Relaxed surfaces of Ta5Al3C (P63/mcm)

Miller indices refer to the conventional cell with roughly a = 7.8 Å, c = 5.4 Å. A slab's termination, or an adsorbate's site, needn't be the most stable one. Unless it was free, the lattice is the bulk crystal's, which may come from another functional.

A (10-10) slab with Al12 beyond the crystal's formula (36 Al, 8 C and 40 Ta atoms), relaxed in r2SCAN:
84
Lattice="7.7624 0 0 0 10.6296 0 0 0 35.0672" pbc="T T F"
Al 3.881 0.001 9.793
Al 3.882 5.314 9.793
Al 1.662 1.198 10.157
Al 6.101 4.117 10.157
Al 1.662 6.512 10.156
Al 6.1 9.433 10.156
Al 5.404 1.434 11.298
Al 2.359 3.881 11.298
Al 5.404 6.748 11.298
Al 2.358 9.196 11.298
Ta 0 2.657 11.81
Ta 0 7.972 11.809
Ta 0 0 11.986
Ta 0 5.315 11.986
Ta 3.004 1.347 12.7
Ta 4.759 3.968 12.7
Ta 3.004 6.662 12.7
Ta 4.759 9.283 12.7
Al 0.709 1.403 14.144
Al 7.053 3.911 14.144
Al 0.709 6.719 14.144
Al 7.054 9.226 14.144
C 3.881 0 14.187
Ta 5.691 1.301 14.159
C 3.881 2.657 14.247
Ta 2.072 4.014 14.159
C 3.881 5.315 14.187
Ta 5.691 6.616 14.159
C 3.881 7.972 14.247
Ta 2.072 9.329 14.159
Ta 2.971 1.325 15.747
Ta 4.791 3.989 15.747
Ta 2.971 6.64 15.747
Ta 4.791 9.304 15.747
Ta 0 0 16.37
Ta 0 2.657 16.424
Ta 0 5.315 16.37
Ta 0 7.972 16.424
Al 5.465 1.311 16.918
Al 2.298 4.004 16.918
Al 5.465 6.626 16.918
Al 2.298 9.319 16.918
Al 1.583 1.311 18.15
Al 6.179 4.004 18.15
Al 1.583 6.626 18.15
Al 6.179 9.318 18.15
Ta 3.881 2.657 18.643
Ta 3.881 7.972 18.643
Ta 3.881 0 18.698
Ta 3.881 5.315 18.698
Ta 6.852 1.325 19.32
Ta 0.91 3.989 19.32
Ta 6.852 6.64 19.32
Ta 0.91 9.304 19.32
C 0 2.657 20.82
C 0 7.972 20.82
C 0 0 20.88
Ta 1.809 1.301 20.909
Al 4.59 1.404 20.924
Al 3.173 3.911 20.924
Ta 5.953 4.014 20.909
C 0 5.315 20.88
Ta 1.81 6.616 20.909
Al 4.59 6.718 20.923
Al 3.172 9.226 20.923
Ta 5.953 9.328 20.909
Ta 6.885 1.347 22.367
Ta 0.877 3.968 22.367
Ta 6.885 6.662 22.368
Ta 0.877 9.282 22.368
Ta 3.881 0 23.081
Ta 3.881 5.315 23.081
Ta 3.881 2.657 23.259
Ta 3.881 7.972 23.257
Al 1.523 1.433 23.769
Al 6.239 3.881 23.769
Al 1.523 6.749 23.769
Al 6.24 9.196 23.769
Al 5.544 1.197 24.911
Al 2.219 4.118 24.911
Al 5.543 6.512 24.91
Al 2.219 9.432 24.91
Al 0 -0.001 25.274
Al 0 5.315 25.274

A (10-10) slab with Al10 beyond the crystal's formula (34 Al, 8 C and 40 Ta atoms), relaxed in r2SCAN:
82
Lattice="7.7624 0 0 0 10.6296 0 0 0 35.0672" pbc="T T F"
Al 3.88 2.657 9.847
Al 1.668 1.507 10.13
Al 6.093 3.808 10.13
Al 1.789 6.611 10.309
Al 5.973 9.333 10.309
Al 5.436 1.203 11.316
Al 2.325 4.112 11.316
Al 5.295 6.692 11.296
Al 2.467 9.251 11.296
Ta 0.119 0.024 11.781
Ta 7.643 5.291 11.781
Ta 0 7.972 11.792
Ta -0.001 2.657 12.009
Ta 3.006 1.286 12.694
Ta 4.756 4.029 12.694
Ta 2.993 6.64 12.751
Ta 4.769 9.304 12.751
Al 0.67 6.618 14.091
Al 7.093 9.326 14.091
Al 0.717 1.247 14.152
Ta 5.698 1.348 14.16
C 3.881 2.657 14.165
Ta 2.063 3.966 14.16
Al 7.044 4.067 14.152
Ta 5.679 6.673 14.162
Ta 2.083 9.271 14.162
C 3.888 5.317 14.255
C 3.881 7.972 14.257
C 3.874 10.627 14.255
Ta 2.973 1.338 15.74
Ta 4.789 3.977 15.74
Ta 2.951 6.639 15.767
Ta 4.811 9.305 15.767
Ta 0 2.657 16.37
Ta 0.011 5.321 16.408
Ta 0 7.972 16.37
Ta 7.751 10.623 16.408
Al 5.458 1.347 16.911
Al 2.305 3.968 16.911
Al 5.464 6.648 16.927
Al 2.298 9.296 16.927
Al 1.583 1.334 18.14
Al 6.179 3.981 18.14
Al 1.577 6.662 18.157
Al 6.186 9.282 18.157
Ta 3.892 0.007 18.659
Ta 3.881 2.657 18.697
Ta 3.87 5.308 18.659
Ta 3.881 7.972 18.697
Ta 6.832 1.324 19.3
Ta 0.93 3.991 19.3
Ta 6.854 6.653 19.327
Ta 0.908 9.292 19.327
C 0.007 0.002 20.812
C 0 2.658 20.811
C 7.755 5.313 20.812
Ta 1.798 1.358 20.906
Ta 5.964 3.957 20.905
Al 4.599 6.562 20.915
Ta 1.818 6.663 20.907
C 0 7.972 20.902
Ta 5.945 9.281 20.907
Al 3.164 9.382 20.915
Al 4.551 1.303 20.976
Al 3.211 4.012 20.976
Ta 6.874 1.326 22.316
Ta 0.888 3.989 22.316
Ta 6.888 6.601 22.374
Ta 0.875 9.344 22.374
Ta 3.882 7.972 23.058
Ta 3.882 2.657 23.275
Ta 4.001 5.339 23.286
Ta 3.762 10.606 23.286
Al 1.414 1.378 23.771
Al 6.348 3.937 23.771
Al 1.556 6.518 23.751
Al 6.207 9.427 23.751
Al 5.671 1.296 24.758
Al 2.092 4.019 24.758
Al 5.551 6.821 24.937
Al 2.213 9.123 24.937
Al 0.001 7.973 25.22

A (10-10) slab with Al8 beyond the crystal's formula (32 Al, 8 C and 40 Ta atoms), relaxed in r2SCAN:
80
Lattice="5.3148 0 0 0 15.5247 0 0 0 35.0672" pbc="T T F"
Al 2.623 3.816 9.929
Al 1.471 6.059 10.149
Al 3.806 1.577 10.192
Al 4.023 9.564 10.276
Al 1.157 2.233 11.331
Al 4.085 5.434 11.312
Al 1.329 10.188 11.326
Al 3.919 13.047 11.321
Ta 0.047 7.787 11.754
Ta 2.694 7.828 11.874
Ta 2.575 15.368 11.93
Ta 5.199 15.416 11.889
Ta 3.957 3.004 12.687
Ta 1.287 4.715 12.664
Ta 3.961 10.77 12.725
Ta 1.273 12.615 12.714
Al 3.932 0.705 14.137
Al 1.291 7.065 14.08
Al 4.036 8.457 14.105
Ta 1.318 9.855 14.135
Ta 1.285 2.066 14.184
C 2.623 3.877 14.183
C 5.28 3.88 14.233
Ta 3.949 5.682 14.17
C 2.609 11.658 14.211
C 5.283 11.665 14.231
Ta 3.913 13.459 14.202
Al 1.233 14.834 14.185
Ta 3.944 2.961 15.741
Ta 1.306 4.807 15.731
Ta 3.948 10.734 15.747
Ta 1.285 12.551 15.761
Ta 2.61 0.008 16.41
Ta 5.262 0.022 16.416
Ta 5.293 7.742 16.374
Ta 2.636 7.753 16.358
Al 1.295 2.32 16.937
Al 3.965 5.457 16.926
Al 1.284 10.043 16.902
Al 3.941 13.231 16.924
Al 1.308 6.187 18.141
Al 3.953 9.323 18.13
Al 1.283 13.937 18.143
Al 3.942 1.601 18.165
Ta 2.635 3.902 18.693
Ta 5.293 3.891 18.709
Ta 2.605 11.621 18.651
Ta 5.268 11.635 18.657
Ta 1.291 0.909 19.32
Ta 3.963 6.836 19.336
Ta 1.287 8.682 19.326
Ta 3.942 14.618 19.306
C 2.623 7.763 20.834
C 2.625 15.503 20.836
Ta 3.976 1.789 20.932
Ta 1.292 5.961 20.897
C 5.28 7.767 20.885
Ta 3.942 9.578 20.883
Al 1.275 10.938 20.93
Al 3.89 12.334 20.883
Ta 1.255 13.71 20.865
C 5.267 15.51 20.856
Al 1.379 3.187 20.962
Al 3.948 4.579 20.987
Ta 1.303 0.874 22.342
Ta 3.944 6.929 22.403
Ta 1.299 8.64 22.38
Ta 3.93 14.553 22.353
Ta 5.233 11.8 23.137
Ta 0.036 3.815 23.193
Ta 2.541 11.752 23.179
Ta 2.704 3.856 23.313
Al 3.987 1.455 23.741
Al 3.814 9.41 23.736
Al 1.261 14.122 23.746
Al 1.427 6.21 23.756
Al 1.365 2.079 24.792
Al 4.129 5.584 24.918
Al 1.148 10.067 24.875
Al 5.28 7.828 25.138

A (10-10) slab with Al6 beyond the crystal's formula (30 Al, 8 C and 40 Ta atoms), relaxed in r2SCAN:
78
Lattice="7.7624 0 0 0 10.6296 0 0 0 35.0672" pbc="T T F"
Al 3.882 2.657 9.943
Al 1.671 1.43 10.152
Al 6.092 3.885 10.152
Al 5.474 1.18 11.335
Al 2.289 4.134 11.335
Al 5.338 6.64 11.338
Al 2.424 9.304 11.338
Ta 7.65 5.323 11.863
Ta 0 7.972 11.906
Ta 0.114 10.621 11.862
Ta 0 2.658 11.963
Ta 3.031 1.272 12.654
Ta 4.732 4.042 12.655
Ta 2.925 6.677 12.708
Ta 4.837 9.267 12.708
Al 0.728 1.271 14.14
C 3.881 2.657 14.15
Al 7.035 4.044 14.14
Al 0.673 6.633 14.141
Al 7.09 9.311 14.141
Ta 5.699 1.347 14.182
Ta 2.063 3.968 14.181
C 3.853 5.339 14.207
Ta 5.675 6.666 14.183
C 3.881 7.972 14.199
Ta 2.088 9.278 14.183
C 3.909 10.605 14.207
Ta 2.98 1.324 15.724
Ta 4.783 3.991 15.724
Ta 2.964 6.648 15.753
Ta 4.798 9.296 15.753
Ta 0 2.657 16.356
Ta 0.004 5.317 16.405
Ta 0 7.972 16.403
Ta 7.759 10.627 16.405
Al 5.462 1.336 16.913
Al 2.3 3.978 16.913
Al 5.463 6.652 16.935
Al 2.299 9.292 16.935
Al 1.582 1.337 18.132
Al 6.18 3.977 18.132
Al 1.581 6.651 18.154
Al 6.181 9.293 18.154
Ta 3.885 0.002 18.662
Ta 3.881 2.657 18.664
Ta 3.877 5.313 18.662
Ta 3.881 7.972 18.712
Ta 6.845 1.333 19.315
Ta 0.917 3.982 19.314
Ta 6.861 6.639 19.343
Ta 0.901 9.306 19.343
C 7.734 0.025 20.86
Al 4.554 1.318 20.926
Ta 1.793 1.352 20.884
C 0 2.658 20.868
Al 3.208 3.996 20.926
Ta 5.969 3.963 20.884
C 0.028 5.29 20.86
Al 4.609 6.586 20.927
Ta 1.818 6.662 20.886
C 0 7.972 20.917
Ta 5.944 9.282 20.886
Al 3.153 9.359 20.927
Ta 6.806 1.362 22.359
Ta 0.956 3.953 22.359
Ta 6.911 6.587 22.413
Ta 0.851 9.358 22.413
Ta 3.881 7.972 23.104
Ta 3.768 0.009 23.205
Ta 3.881 2.658 23.162
Ta 3.994 5.306 23.205
Al 1.457 1.326 23.729
Al 6.305 3.989 23.729
Al 1.592 6.496 23.732
Al 6.17 9.449 23.732
Al 5.551 6.745 24.915
Al 2.21 9.2 24.915
Al -0.001 7.972 25.125

A (10-10) slab with Al11CTa beyond the crystal's formula (32 Al, 8 C and 36 Ta atoms), relaxed in r2SCAN:
76
Lattice="5.3148 0 0 0 15.5247 0 0 0 29.5734" pbc="T T F"
Al 1.329 9.851 7.521
Al 3.986 13.42 7.515
Al 1.329 3.151 8.498
Al 3.986 4.617 8.505
Al 3.986 9.255 8.535
Al 1.329 14.021 8.527
Al 3.986 1.98 8.865
Al 1.329 5.785 8.876
Ta 0 11.638 9.041
Ta 2.657 11.638 9.041
Ta 1.329 8.512 9.887
Ta 3.986 14.775 9.868
Ta 1.329 0.828 9.957
Ta 3.986 6.934 9.976
Al 1.329 3.213 11.198
Al 3.986 4.55 11.202
Al 1.329 10.921 11.309
Al 3.986 12.362 11.305
Ta 3.986 9.58 11.413
Ta 1.329 13.703 11.41
C 2.662 7.779 11.5
C 5.31 7.779 11.5
C 0.003 15.509 11.475
C 2.654 15.509 11.475
Ta 3.986 1.749 11.604
Ta 1.329 6.02 11.609
Ta 1.329 0.945 12.977
Ta 3.986 6.809 13.004
Ta 1.329 8.692 13.013
Ta 3.986 14.598 12.98
Ta 2.66 3.881 13.53
Ta 5.312 3.881 13.53
Ta 0.002 11.641 13.594
Ta 2.655 11.641 13.594
Al 3.986 1.564 14.244
Al 1.329 6.176 14.241
Al 3.986 9.331 14.176
Al 1.329 13.972 14.184
Al 1.329 2.317 15.329
Al 3.986 13.23 15.332
Al 3.986 5.433 15.389
Al 1.329 10.075 15.397
Ta 0.003 0 16.043
Ta 2.655 0 16.043
Ta 2.66 7.765 15.979
Ta 5.312 7.765 15.979
Ta 3.986 2.936 16.597
Ta 1.329 4.808 16.593
Ta 3.986 10.714 16.56
Ta 1.329 12.597 16.57
Ta 1.329 2.132 17.969
Ta 3.986 13.386 17.964
C 2.661 3.897 18.098
C 5.311 3.897 18.098
C 0.004 11.626 18.073
C 2.653 11.626 18.073
Ta 3.986 5.703 18.163
Ta 1.329 9.826 18.161
Al 1.329 7.043 18.268
Al 3.986 8.485 18.264
Al 3.986 0.668 18.376
Al 1.329 14.856 18.371
Ta 3.986 3.053 19.617
Ta 1.329 12.472 19.598
Ta 1.329 4.63 19.706
Ta 3.986 10.894 19.686
Ta 0 7.767 20.532
Ta 2.657 7.767 20.532
Al 1.329 1.901 20.709
Al 3.986 13.621 20.698
Al 3.986 5.384 21.047
Al 1.329 10.15 21.039
Al 3.986 0.73 21.075
Al 1.329 14.789 21.068
Al 1.329 5.986 22.058
Al 3.986 9.554 22.052

A (10-10) slab (12 Al, 4 C and 20 Ta atoms), relaxed in r2SCAN:
36
Lattice="5.3148 0 0 0 7.7624 0 0 0 27.1162" pbc="T T F"
Al 3.986 1.508 7.372
Al 1.329 6.255 7.372
Ta 0 3.881 7.963
Ta 2.657 3.881 7.963
Ta 1.329 0.943 8.709
Ta 3.986 6.819 8.709
C 0 0 10.195
C 2.657 0 10.195
Ta 3.986 1.807 10.191
Al 1.329 3.183 10.193
Al 3.986 4.58 10.193
Ta 1.329 5.956 10.191
Ta 1.329 0.895 11.761
Ta 3.986 6.867 11.761
Ta 0 3.881 12.434
Ta 2.657 3.881 12.434
Al 3.986 1.588 12.943
Al 1.329 6.175 12.943
Al 1.329 2.294 14.173
Al 3.986 5.469 14.173
Ta 0 0 14.682
Ta 2.657 0 14.682
Ta 3.986 2.986 15.355
Ta 1.329 4.777 15.355
Al 3.986 0.699 16.923
Ta 1.329 2.074 16.925
C 0 3.881 16.921
C 2.657 3.881 16.921
Ta 3.986 5.688 16.925
Al 1.329 7.064 16.923
Ta 3.986 2.938 18.407
Ta 1.329 4.825 18.407
Ta 0 0 19.154
Ta 2.657 0 19.154
Al 1.329 2.374 19.744
Al 3.986 5.389 19.744

A (10-10) slab with Al6Ta10 beyond the crystal's formula (24 Al, 6 C and 40 Ta atoms), relaxed in r2SCAN:
70
Lattice="7.7624 0 0 0 10.6296 0 0 0 27.1162" pbc="T T F"
Al 1.474 1.314 7.421
Al 6.27 3.977 7.38
Al 1.492 6.652 7.38
Al 6.289 9.315 7.421
Ta 3.881 0 7.928
Ta 3.881 5.315 7.949
Ta 3.888 2.649 7.974
Ta 3.874 7.981 7.974
Ta 6.769 1.295 8.659
Ta 0.939 3.96 8.733
Ta 6.823 6.67 8.733
Ta 0.994 9.335 8.659
Ta 1.826 1.29 10.202
Al 4.602 1.296 10.201
C 0.006 2.513 10.19
Al 3.192 3.991 10.187
Ta 5.981 3.952 10.188
C 0 5.315 10.206
Al 4.57 6.638 10.187
Ta 1.781 6.677 10.188
C 7.757 8.116 10.19
Al 3.16 9.334 10.201
Ta 5.936 9.34 10.202
Ta 6.847 1.311 11.766
Ta 0.904 3.968 11.753
Ta 6.858 6.662 11.753
Ta 0.915 9.318 11.766
Ta 3.874 2.653 12.436
Ta 3.881 5.315 12.412
Ta 3.888 7.976 12.436
Ta 3.881 0 12.468
Al 1.563 1.302 12.919
Al 6.174 3.98 12.93
Al 1.589 6.65 12.93
Al 6.2 9.327 12.919
Al 5.47 1.335 14.186
Al 2.318 4.013 14.198
Al 5.444 6.617 14.198
Al 2.292 9.294 14.186
Ta 0 5.315 14.649
Ta 0 0 14.705
Ta 0.007 2.661 14.68
Ta 7.756 7.968 14.68
Ta 2.977 1.347 15.363
Ta 4.797 4.003 15.35
Ta 2.966 6.626 15.35
Ta 4.786 9.283 15.363
C 3.881 0 16.91
Al 0.689 1.324 16.929
Ta 5.662 1.362 16.928
C 3.876 2.802 16.926
Ta 2.055 4.025 16.914
Al 7.041 4.019 16.915
Al 0.721 6.611 16.915
Ta 5.708 6.605 16.914
C 3.887 7.828 16.926
Ta 2.1 9.267 16.928
Al 7.074 9.306 16.929
Ta 2.942 1.355 18.384
Ta 4.82 9.275 18.384
Ta 4.875 4.02 18.457
Ta 2.887 6.61 18.457
Ta 7.755 2.666 19.142
Ta 0.007 7.964 19.142
Ta 0 0 19.167
Ta 0 5.315 19.188
Al 5.373 1.338 19.736
Al 2.408 4 19.695
Al 5.355 6.629 19.695
Al 2.389 9.292 19.736

A (10-10) slab with Al2 beyond the crystal's formula (26 Al, 8 C and 40 Ta atoms), relaxed in r2SCAN:
74
Lattice="5.3148 0 0 0 15.5247 0 0 0 29.5734" pbc="T T F"
Al 1.329 2.199 7.572
Al 3.986 1.561 8.573
Al 1.329 6.338 8.596
Al 3.986 9.289 8.608
Al 1.329 14.012 8.59
Ta 0.01 3.973 9.11
Ta 2.647 3.973 9.11
Ta 0.001 11.66 9.207
Ta 2.656 11.66 9.207
Ta 3.986 6.817 9.91
Ta 1.329 8.735 9.947
Ta 1.329 0.857 9.959
Ta 3.986 14.566 9.956
Ta 3.986 1.799 11.381
Al 1.329 3.186 11.357
Al 3.986 4.571 11.387
Ta 1.329 5.992 11.428
C 2.659 7.773 11.421
C 5.313 7.773 11.421
Ta 3.986 9.566 11.427
Al 1.329 10.947 11.439
Al 3.986 12.336 11.443
Ta 1.329 13.689 11.444
C 2.664 15.499 11.46
C 5.308 15.499 11.46
Ta 1.329 0.908 12.987
Ta 3.986 6.858 12.976
Ta 1.329 8.665 13.001
Ta 3.986 14.619 13.01
Ta 0.003 3.877 13.635
Ta 2.655 3.877 13.635
Ta 0 11.645 13.679
Ta 2.657 11.645 13.679
Al 3.986 1.584 14.17
Al 1.329 6.171 14.159
Al 3.986 9.346 14.165
Al 1.329 13.946 14.192
Al 1.329 2.297 15.404
Al 3.986 5.46 15.381
Al 1.329 10.06 15.409
Al 3.986 13.235 15.414
Ta 2.66 0.004 15.939
Ta 5.312 0.004 15.939
Ta 0 7.76 15.894
Ta 2.658 7.76 15.894
Ta 3.986 2.973 16.586
Ta 1.329 4.787 16.564
Ta 3.986 10.741 16.572
Ta 1.329 12.547 16.598
C 0.006 3.906 18.113
C 2.651 3.906 18.113
Ta 3.986 5.717 18.13
Al 1.329 7.07 18.13
Al 3.986 8.459 18.135
Ta 1.329 9.84 18.146
Ta 3.986 13.414 18.145
Al 3.986 0.695 18.217
Ta 1.329 2.082 18.193
C 0.002 11.633 18.152
C 2.656 11.633 18.152
Al 1.329 14.835 18.187
Ta 3.986 3.024 19.615
Ta 1.329 4.84 19.617
Ta 3.986 10.671 19.627
Ta 1.329 12.589 19.663
Ta 2.659 7.746 20.366
Ta 5.313 7.746 20.366
Ta 2.667 15.432 20.463
Ta 5.305 15.432 20.463
Al 1.329 2.321 21
Al 3.986 5.394 20.983
Al 1.329 10.117 20.965
Al 3.986 13.068 20.977
Al 3.986 1.682 22.001

A (10-10) slab with Al4 beyond the crystal's formula (28 Al, 8 C and 40 Ta atoms), relaxed in r2SCAN:
76
Lattice="5.3148 0 0 0 15.5247 0 0 0 29.5734" pbc="T T F"
Al 1.329 2.042 7.536
Al 3.986 5.7 7.51
Al 3.986 1.464 8.588
Al 1.329 6.298 8.551
Al 3.986 9.296 8.574
Al 1.329 13.992 8.609
Ta 2.658 3.881 9.002
Ta 5.314 3.881 9.002
Ta 2.658 11.639 9.236
Ta 5.314 11.639 9.236
Ta 3.986 6.931 9.924
Ta 1.329 0.823 9.954
Ta 1.329 8.748 9.967
Ta 3.986 14.554 9.999
Al 1.329 3.188 11.297
Al 3.986 4.571 11.299
Ta 1.329 5.985 11.346
Ta 3.986 1.774 11.396
C 0.007 7.795 11.446
C 2.651 7.795 11.446
Ta 3.986 9.604 11.435
Al 1.329 10.955 11.475
Al 3.986 12.339 11.472
Ta 1.329 13.693 11.488
C 2.665 15.494 11.485
C 5.307 15.494 11.485
Ta 1.329 0.915 12.992
Ta 3.986 6.862 12.959
Ta 1.329 8.668 13.011
Ta 3.986 14.605 13.047
Ta 0.001 3.856 13.587
Ta 2.657 3.856 13.587
Ta 0 11.667 13.711
Ta 2.658 11.667 13.711
Al 1.329 6.154 14.11
Al 3.986 1.576 14.183
Al 3.986 9.355 14.162
Al 1.329 13.967 14.235
Al 3.986 5.439 15.338
Al 1.329 2.305 15.39
Al 1.329 10.051 15.412
Al 3.986 13.252 15.463
Ta 0 7.739 15.862
Ta 2.657 7.739 15.862
Ta 2.658 0.025 15.987
Ta 5.314 0.025 15.987
Ta 1.329 4.801 16.527
Ta 3.986 2.967 16.581
Ta 3.986 10.737 16.562
Ta 1.329 12.544 16.614
C 0.008 3.912 18.089
C 2.65 3.912 18.089
Ta 3.986 5.713 18.086
Al 1.329 7.067 18.101
Al 3.986 8.451 18.099
Ta 1.329 9.801 18.138
C 2.664 11.611 18.127
C 5.308 11.611 18.127
Ta 1.329 2.107 18.178
Ta 3.986 13.42 18.227
Al 3.986 0.694 18.276
Al 1.329 14.834 18.274
Ta 3.986 3.058 19.62
Ta 1.329 4.852 19.574
Ta 3.986 10.658 19.607
Ta 1.329 12.474 19.649
Ta 0.001 7.767 20.338
Ta 2.656 7.767 20.338
Ta 0.001 0 20.571
Ta 2.657 0 20.571
Al 1.329 2.417 20.985
Al 3.986 5.414 20.965
Al 1.329 10.11 21
Al 3.986 13.108 21.023
Al 3.986 1.84 22.038
Al 1.329 13.705 22.063

A (10-10) slab with Al6Ta10 beyond the crystal's formula (12 Al, 2 C and 20 Ta atoms), relaxed in r2SCAN:
34
Lattice="5.3148 0 0 0 7.7624 0 0 0 27.1162" pbc="T T F"
Al 3.994 1.473 7.43
Al 1.321 6.289 7.43
Ta 2.657 3.881 7.912
Ta 0 3.881 8.068
Ta 1.361 0.948 8.722
Ta 3.953 6.815 8.722
C 0 0 10.21
Ta 4.047 1.82 10.194
Al 1.465 3.142 10.215
Al 3.85 4.62 10.215
Ta 1.268 5.943 10.194
Ta 1.291 0.909 11.771
Ta 4.024 6.854 11.771
Ta 0 3.881 12.357
Ta 2.657 3.881 12.523
Al 3.927 1.564 12.904
Al 1.388 6.198 12.904
Al 1.269 2.317 14.212
Al 4.046 5.446 14.212
Ta 0 0 14.593
Ta 2.657 0 14.76
Ta 3.948 2.973 15.345
Ta 1.367 4.79 15.345
Al 4.123 0.739 16.901
Ta 1.389 2.062 16.922
C 2.657 3.881 16.906
Ta 3.925 5.701 16.922
Al 1.192 7.023 16.901
Ta 4.019 2.933 18.394
Ta 1.296 4.829 18.394
Ta 2.657 0 19.048
Ta 0 0 19.204
Al 1.337 2.408 19.686
Al 3.978 5.354 19.686

A (10-10) slab with Al8Ta12 beyond the crystal's formula (14 Al, 2 C and 22 Ta atoms), relaxed in r2SCAN:
38
Lattice="5.3148 0 0 0 7.7624 0 0 0 28.3448" pbc="T T F"
Al 1.329 3.068 7.183
Al 3.986 4.695 7.183
Ta 3.986 1.811 7.698
Ta 1.329 5.951 7.698
Ta 1.329 0.901 8.997
Ta 3.986 6.862 8.997
Ta 0 3.881 9.521
Ta 2.657 3.881 9.521
Al 3.986 1.575 10.242
Al 1.329 6.188 10.242
Al 1.329 2.319 11.372
Al 3.986 5.444 11.372
Ta 0 0 11.954
Ta 2.657 0 11.954
Ta 3.986 3.003 12.623
Ta 1.329 4.76 12.623
Al 3.986 0.73 14.172
Ta 1.329 2.064 14.172
C 0 3.881 14.172
C 2.657 3.881 14.172
Ta 3.986 5.698 14.172
Al 1.329 7.033 14.172
Ta 3.986 3.003 15.722
Ta 1.329 4.76 15.722
Ta 0 0 16.39
Ta 2.657 0 16.39
Al 1.329 2.319 16.973
Al 3.986 5.444 16.973
Al 3.986 1.575 18.103
Al 1.329 6.188 18.103
Ta 0 3.881 18.823
Ta 2.657 3.881 18.823
Ta 1.329 0.901 19.348
Ta 3.986 6.862 19.348
Ta 3.986 1.811 20.647
Ta 1.329 5.951 20.647
Al 1.329 3.068 21.162
Al 3.986 4.695 21.162

A (10-10) slab with Al10Ta14 beyond the crystal's formula (28 Al, 6 C and 44 Ta atoms), relaxed in r2SCAN:
78
Lattice="5.3148 0 0 0 15.5247 0 0 0 28.3448" pbc="T T F"
Al 1.383 3.035 7.195
Al 4.114 4.588 7.186
Al 1.201 10.936 7.186
Al 3.932 12.49 7.195
Ta 1.51 5.986 7.623
Ta 3.805 9.539 7.623
Ta 4.051 1.763 7.715
C 2.657 7.762 7.659
Ta 1.263 13.761 7.715
Ta 1.338 0.897 9.016
Ta 4.07 6.807 8.966
Ta 1.245 8.718 8.966
Ta 3.977 14.627 9.016
Ta 0.035 3.841 9.544
Ta 2.703 3.878 9.516
Ta 2.612 11.647 9.516
Ta 5.28 11.684 9.544
Al 1.332 6.164 10.21
Al 3.983 9.36 10.21
Al 3.988 1.56 10.263
Al 1.327 13.964 10.263
Al 1.354 2.309 11.383
Al 4.004 5.428 11.371
Al 1.311 10.096 11.371
Al 3.961 13.216 11.383
Ta 0 7.762 11.916
Ta 2.657 7.762 11.915
Ta 0 0 11.992
Ta 2.657 0 11.986
Ta 4.003 2.988 12.636
Ta 1.339 4.752 12.607
Ta 3.976 10.773 12.607
Ta 1.312 12.537 12.636
Al 1.334 7.038 14.135
Al 3.981 8.487 14.135
Al 3.981 0.724 14.209
Ta 1.327 2.067 14.174
C 0 3.881 14.172
C 2.657 3.881 14.172
Ta 3.988 5.696 14.17
Ta 1.327 9.829 14.17
C 0 11.644 14.172
C 2.657 11.644 14.172
Ta 3.988 13.458 14.174
Al 1.334 14.8 14.209
Ta 3.976 3.011 15.738
Ta 1.312 4.775 15.709
Ta 4.003 10.75 15.709
Ta 1.339 12.514 15.738
Ta 0 0 16.429
Ta 2.657 0 16.43
Ta 0 7.762 16.352
Ta 2.657 7.762 16.358
Al 1.311 2.334 16.973
Al 3.961 5.454 16.961
Al 1.354 10.071 16.961
Al 4.004 13.191 16.973
Al 3.983 1.598 18.134
Al 1.327 6.202 18.082
Al 3.988 9.323 18.082
Al 1.332 13.927 18.134
Ta 2.612 3.885 18.829
Ta 5.28 3.922 18.8
Ta 0.035 11.603 18.8
Ta 2.703 11.64 18.829
Ta 3.977 6.865 19.329
Ta 1.338 8.66 19.329
Ta 1.245 0.955 19.379
Ta 4.07 14.57 19.379
Ta 1.263 5.999 20.63
Ta 4.051 9.526 20.63
C 2.657 0 20.686
Ta 3.805 1.776 20.721
Ta 1.51 13.748 20.721
Al 1.201 3.174 21.159
Al 3.932 4.728 21.15
Al 1.383 10.797 21.15
Al 4.114 12.351 21.159

A (10-10) slab with Al16Ta26 beyond the crystal's formula (28 Al, 4 C and 46 Ta atoms), relaxed in r2SCAN:
78
Lattice="7.7624 0 0 0 10.6296 0 0 0 31.4675" pbc="T T F"
Ta 0 2.657 8.332
Al 4.875 1.56 8.7
Al 2.887 3.754 8.7
Al 4.691 6.83 8.734
Al 3.072 9.114 8.734
Ta 1.912 1.138 9.226
Ta 5.851 4.176 9.225
Ta 1.806 6.557 9.24
Ta 5.957 9.386 9.239
Ta 6.897 1.261 10.585
Ta 0.866 4.053 10.585
Ta 6.851 6.736 10.58
Ta 0.912 9.207 10.58
Ta 3.834 5.323 10.983
Ta 3.929 10.621 10.983
Ta 3.881 2.657 11.08
Ta 3.881 7.972 11.146
Al 1.603 1.318 11.799
Al 6.159 3.996 11.798
Al 1.572 6.629 11.795
Al 6.191 9.315 11.795
Al 5.427 1.327 12.927
Al 2.336 3.987 12.927
Al 5.432 6.61 12.934
Al 2.331 9.333 12.934
Ta 0.004 0.003 13.515
Ta 0 2.657 13.498
Ta 7.758 5.312 13.515
Ta 0 7.972 13.501
Ta 2.996 1.325 14.204
Ta 4.766 3.989 14.204
Ta 2.995 6.649 14.178
Ta 4.767 9.295 14.178
C 3.881 0 15.734
Al 0.721 1.334 15.735
Ta 5.695 1.333 15.73
C 3.881 2.657 15.748
Ta 2.067 3.982 15.731
Al 7.041 3.981 15.735
C 3.881 5.315 15.734
Al 0.721 6.649 15.733
Ta 5.696 6.648 15.737
C 3.881 7.972 15.72
Ta 2.067 9.296 15.737
Al 7.042 9.295 15.732
Ta 2.995 1.334 17.289
Ta 4.767 3.98 17.289
Ta 2.996 6.64 17.264
Ta 4.766 9.304 17.264
Ta 0 2.658 17.966
Ta 0.004 5.318 17.952
Ta 0 7.972 17.97
Ta 7.758 10.627 17.952
Al 5.431 1.296 18.534
Al 2.331 4.019 18.534
Al 5.427 6.642 18.54
Al 2.336 9.303 18.54
Al 1.571 1.315 19.673
Al 6.191 4.001 19.673
Al 1.603 6.633 19.669
Al 6.159 9.312 19.669
Ta 3.881 2.658 20.322
Ta 3.881 7.973 20.387
Ta 3.833 0.009 20.485
Ta 3.929 5.307 20.485
Ta 6.85 1.423 20.888
Ta 0.912 3.893 20.887
Ta 6.896 6.576 20.883
Ta 0.866 9.368 20.883
Ta 1.805 1.243 22.228
Ta 5.957 4.072 22.228
Ta 1.912 6.454 22.242
Ta 5.85 9.492 22.242
Al 4.691 1.515 22.733
Al 3.071 3.8 22.733
Al 4.875 6.876 22.768
Al 2.887 9.069 22.768
Ta 0 7.973 23.136
